Relaxed point defects in MnSnTe2 (R-3m)

Each is one defect in a periodic cell, named by the atoms that it adds and removes. Nearby atoms may have rearranged, and its site needn't be the most stable one. Unless it was free, the lattice is the bulk crystal's, which may come from another functional.

One interstitial H atom (HMn8Sn8Te16, net moment 0.9 μB), relaxed in r2SCAN+rVV10 with the lattice free:
33
Lattice="-4.2598 -7.4596 0.047 8.5195 0 0 -21.2989 -12.5229 14.2712" pbc="T T T"
Mn -2.13 -3.754 0.031
Mn 2.13 -3.751 0.037
Mn -0.011 -0.024 0.002
Mn 4.272 -0.024 0.002
Te -2.13 -6.193 1.599
Te 2.13 -6.241 1.638
Te 0.02 -2.499 1.628
Te 4.241 -2.499 1.628
Sn -6.389 -8.737 3.631
Sn -2.13 -8.609 3.565
Sn -4.264 -4.982 3.58
Sn 0.005 -4.982 3.58
Te -10.649 -11.031 5.506
Te -6.389 -11.209 5.598
Te -8.482 -7.457 5.605
Te -4.297 -7.457 5.605
Mn -10.649 -13.369 6.932
Mn -10.649 -6.272 7.146
Mn -12.8 -9.996 7.199
Mn -8.498 -9.996 7.199
H -6.389 -7.172 7.901
Te -12.75 -12.533 8.737
Te -8.548 -12.533 8.737
Te -10.649 -8.792 8.752
Te -6.389 -9.037 8.92
Sn -14.909 -11.373 10.736
Sn -10.649 -11.281 10.722
Sn -17.05 -15.024 10.753
Sn -12.768 -15.024 10.753
Te -21.28 -17.528 12.728
Te -17.057 -17.528 12.728
Te -19.169 -13.776 12.714
Te -14.909 -13.873 12.775
